Relaxed point defects in La3In5O12 (Ia-3d)

Each is one defect in a periodic cell, named by the atoms that it adds and removes. Nearby atoms may have rearranged, and its site needn't be the most stable one. Unless it was free, the lattice is the bulk crystal's, which may come from another functional.

One O vacancy (In20La12O47), relaxed in r2SCAN:
79
Lattice="6.6842 6.6842 -6.6842 6.6842 6.6842 6.6842 6.6842 -6.6842 6.6842" pbc="T T T"
O 8.015 4.12 -3.663
La 8.356 6.666 -3.354
In 10.016 10.01 -3.33
O 10.381 5.327 -2.573
O 6.364 5.927 -1.971
La 6.675 3.346 -1.681
O 9.28 3.011 -1.343
O 4.114 3.675 -1.331
O 10.803 9.718 -1.32
O 8.728 6.999 -0.815
O 12.594 4.668 -0.34
In 6.679 0.049 -0.017
La 3.308 1.679 -0.032
In 10.026 1.676 0.021
La 10.057 5.01 0.007
In 10.018 8.366 0.013
In 6.762 6.665 0.057
O 5.882 2.034 0.327
O 7.497 4.628 0.294
O 12.595 11.364 0.31
O 2.006 -0.319 0.782
O 8.688 0.333 0.797
O 11.361 7.017 0.774
O 10.829 3.017 1.346
La 13.362 3.346 1.687
In 6.688 3.35 1.679
In 13.358 10.025 1.67
O 6.359 -0.736 2.004
O 13.052 0.763 1.999
O 13.66 5.889 2.017
O 10.348 -1.329 2.568
O 3.654 1.326 2.563
O 9.7 5.363 2.564
O 8.024 2.56 3.022
O 5.343 4.108 3.034
In 8.189 6.82 2.977
O 12.008 9.257 3.008
In 11.71 -0.001 3.349
In 15.001 6.69 3.339
In 5.015 0.026 3.367
La 8.379 0.036 3.371
In 10.022 3.372 3.351
La 11.605 6.69 3.352
O 7.996 -2.506 3.675
O 14.692 2.55 3.678
O 12.034 4.11 3.714
O 10.379 1.349 4.149
O 16.368 5.36 4.132
O 9.618 8.005 4.059
O 7.018 5.952 4.607
O 6.385 0.789 4.686
O 13.676 7.505 4.668
In 6.68 -3.37 5
In 13.372 3.313 5.046
La 6.712 3.374 5.017
O 9.245 3.637 5.375
O 8.74 -0.304 5.949
O 11.344 6.393 5.902
O 18.034 7.006 5.907
O 14.138 4.721 6.34
O 7.461 -4.655 6.387
O 12.686 2.007 6.498
In 6.706 6.686 6.641
In 10.082 -1.657 6.722
In 6.698 -0.001 6.697
La 10.048 1.678 6.716
In 10.012 5.031 6.659
La 16.71 5.02 6.705
O 7.48 2.011 7.017
O 11.438 -0.32 7.537
O 9.256 -3.006 8.03
O 15.88 3.045 8.004
O 10.814 3.7 8.014
La 13.348 3.534 8.359
O 9.694 1.322 9.243
In 10.038 3.325 10.021
In 16.679 3.335 10.031
La 11.649 -0.07 10.111
O 12.094 2.492 10.277
